Relaxed point defects in TiNi14Si (P4/mmm)

Each is one defect in a periodic cell, named by the atoms that it adds and removes. Nearby atoms may have rearranged, and its site needn't be the most stable one. Unless it was free, the lattice is the bulk crystal's, which may come from another functional.

One Ti vacancy (Ni56Si4Ti3, net moment 28.8 μB), relaxed in r2SCAN:
63
Lattice="4.9532 4.9532 -6.9965 4.9532 -4.9532 -6.9965 -4.9532 -4.9532 -6.9965" pbc="T T T"
Ni 3.725 -3.725 -19.219
Ni 3.697 -3.697 -15.751
Ni 1.25 -6.22 -15.745
Ni 1.25 -3.686 -15.745
Ni 3.686 -1.25 -15.745
Ni 6.22 -1.25 -15.745
Ni 2.477 -4.953 -13.993
Si 2.469 -2.469 -13.993
Ni 4.953 -2.477 -13.993
Ni 1.25 -6.22 -12.241
Ni 1.25 -3.686 -12.241
Ni 3.697 -3.697 -12.235
Ni -1.228 -1.228 -12.223
Ni 1.228 -1.228 -12.223
Ni 3.686 -1.25 -12.241
Ni 6.22 -1.25 -12.241
Ni 1.228 1.228 -12.223
Ni 0 -7.426 -10.488
Ni 0 -4.953 -10.495
Ni 2.473 -4.953 -10.501
Ni 0 -2.48 -10.488
Ni 2.477 -2.477 -10.495
Ni 4.953 -2.473 -10.501
Ni 0 0 -10.478
Ni 2.48 0 -10.488
Ni 4.953 0 -10.495
Ni 7.426 0 -10.488
Ni 3.725 -3.725 -8.767
Ni -1.256 -1.256 -8.755
Ni 1.256 -1.256 -8.755
Ni 1.256 1.256 -8.755
Ni -1.267 -3.704 -8.748
Ni 1.267 -3.704 -8.748
Ni 3.704 -1.267 -8.748
Ni 3.704 1.267 -8.748
Ni -2.567 -4.953 -6.997
Ti 0 -4.953 -6.997
Ni 2.567 -4.953 -6.997
Ni 4.953 -2.567 -6.997
Si -2.484 -2.484 -6.997
Ni 0 -2.476 -6.997
Si 2.484 -2.484 -6.997
Ti 0 0 -6.997
Ni 2.476 0 -6.997
Ti 4.953 0 -6.997
Si 2.484 2.484 -6.997
Ni 4.953 2.567 -6.997
Ni -1.267 -3.704 -5.245
Ni 1.267 -3.704 -5.245
Ni -1.256 -1.256 -5.238
Ni 1.256 -1.256 -5.238
Ni 3.704 -1.267 -5.245
Ni 1.256 1.256 -5.238
Ni 3.704 1.267 -5.245
Ni -2.477 -2.477 -3.498
Ni 0 -2.48 -3.505
Ni 2.477 -2.477 -3.498
Ni 0 0 -3.515
Ni 2.48 0 -3.505
Ni 2.477 2.477 -3.498
Ni -1.228 -1.228 -1.771
Ni 1.228 -1.228 -1.771
Ni 1.228 1.228 -1.771

One Ni vacancy (Ni55Si4Ti4, net moment 25.8 μB), relaxed in r2SCAN:
63
Lattice="4.9532 4.9532 -6.9965 4.9532 -4.9532 -6.9965 -4.9532 -4.9532 -6.9965" pbc="T T T"
Ni 1.256 -6.209 -15.757
Ni 1.255 -3.701 -15.751
Ni 3.698 -3.701 -15.751
Ni 1.255 -1.252 -15.751
Ni 3.698 -1.252 -15.751
Ni 0.021 -7.43 -13.979
Ni 2.477 -4.974 -13.979
Si 2.477 -2.477 -13.993
Ni 4.974 -2.477 -14.007
Ni 7.43 -0.021 -14.007
Ni 1.267 -6.22 -12.174
Ni 1.252 -3.698 -12.235
Ni 3.701 -3.698 -12.235
Ni 1.252 -1.255 -12.235
Ni 3.701 -1.255 -12.235
Ni 6.209 -1.256 -12.229
Ni 1.267 1.267 -12.174
Ni 3.687 1.267 -12.174
Ni -0.014 -7.43 -10.495
Ni 0.001 -4.955 -10.495
Ni 2.477 -4.939 -10.495
Ni 0 -2.477 -10.495
Ni 2.477 -2.477 -10.495
Ni 4.954 -2.477 -10.495
Ni 0.001 0.001 -10.495
Ni 2.477 -0.014 -10.495
Ni 4.952 0.001 -10.495
Ni 7.43 0 -10.495
Ni 1.267 -6.22 -8.816
Ni -3.698 -3.698 -8.761
Ni -1.256 -3.698 -8.761
Ni 1.252 -3.698 -8.755
Ni 3.701 -3.698 -8.755
Ni -1.256 -1.256 -8.761
Ni 1.252 -1.255 -8.755
Ni 3.701 -1.255 -8.755
Ni 1.267 1.267 -8.816
Ni 3.687 1.267 -8.816
Ti 0 -4.953 -6.997
Ni -2.477 -4.932 -6.983
Si -2.477 -2.477 -6.96
Ni -0.021 -2.477 -6.983
Si 2.477 -2.477 -6.997
Ti 0 0 -6.997
Ni 2.477 0.021 -7.01
Ti 4.953 0 -6.997
Si 2.477 2.477 -7.033
Ni 4.932 2.477 -7.01
Ni 1.255 -3.701 -5.238
Ni 3.698 -3.701 -5.238
Ni -1.267 -1.267 -5.177
Ni 1.255 -1.252 -5.238
Ni 3.698 -1.252 -5.238
Ni 1.256 1.256 -5.232
Ni 3.698 1.256 -5.232
Ni 3.698 3.698 -5.232
Ni 0.014 -2.477 -3.498
Ni 2.477 -2.477 -3.498
Ni -0.001 -0.001 -3.498
Ni 2.477 0 -3.498
Ni 2.477 2.477 -3.498
Ni -1.267 -1.267 -1.82
Ti 0 0 0

One Si vacancy (Ni56Si3Ti4, net moment 28.4 μB), relaxed in r2SCAN:
63
Lattice="4.9532 4.9532 -6.9965 4.9532 -4.9532 -6.9965 -4.9532 -4.9532 -6.9965" pbc="T T T"
Ni 2.477 -4.953 -17.487
Ni 1.259 -6.212 -15.756
Ni 1.258 -3.7 -15.755
Ni 3.696 -3.7 -15.755
Ni 1.258 -1.253 -15.755
Ni 3.696 -1.253 -15.755
Ni 6.212 -1.258 -15.759
Ni 0.025 -7.43 -13.993
Ti 0.003 -4.956 -13.993
Ni 2.477 -4.978 -13.993
Si 2.477 -2.477 -13.993
Ni 4.954 -2.477 -13.993
Ni 1.259 -6.212 -12.23
Ni 1.258 -3.7 -12.231
Ni 3.696 -3.7 -12.231
Ni 1.258 -1.253 -12.231
Ni 3.696 -1.253 -12.231
Ni 6.212 -1.258 -12.228
Ni 0 -7.43 -10.499
Ni -2.477 -4.953 -10.491
Ni 0 -4.953 -10.495
Ni 2.477 -4.953 -10.499
Ni -2.477 -2.477 -10.477
Ni 0 -2.477 -10.491
Ni 2.477 -2.477 -10.495
Ni 4.953 -2.477 -10.491
Ni 0 0 -10.495
Ni 2.477 0 -10.499
Ni 4.953 0 -10.495
Ni -3.694 -3.694 -8.759
Ni -1.259 -3.694 -8.759
Ni 1.253 -3.696 -8.758
Ni 3.7 -3.696 -8.758
Ni -1.259 -1.259 -8.759
Ni 1.253 -1.258 -8.758
Ni 3.7 -1.258 -8.758
Ni 1.258 1.258 -8.762
Ni 3.695 1.258 -8.762
Ni 3.695 3.695 -8.762
Ni 2.477 -4.954 -6.997
Ti -4.95 -4.95 -6.997
Ni -2.477 -4.929 -6.997
Ti -0.003 -4.95 -6.997
Ni -0.025 -2.477 -6.997
Si 2.477 -2.477 -6.997
Ti -0.003 -0.003 -6.997
Ni 2.477 0 -6.997
Si 2.477 2.477 -6.997
Ni 4.953 2.477 -6.997
Ni -3.694 -3.694 -5.234
Ni -1.259 -3.694 -5.234
Ni 1.253 -3.696 -5.235
Ni 3.7 -3.696 -5.235
Ni -1.259 -1.259 -5.234
Ni 1.253 -1.258 -5.235
Ni 3.7 -1.258 -5.235
Ni 1.258 1.258 -5.231
Ni 3.695 1.258 -5.231
Ni 3.695 3.695 -5.231
Ni -2.477 -2.477 -3.517
Ni 0 -2.477 -3.502
Ni 2.477 -2.477 -3.498
Ni 0 0 -3.498
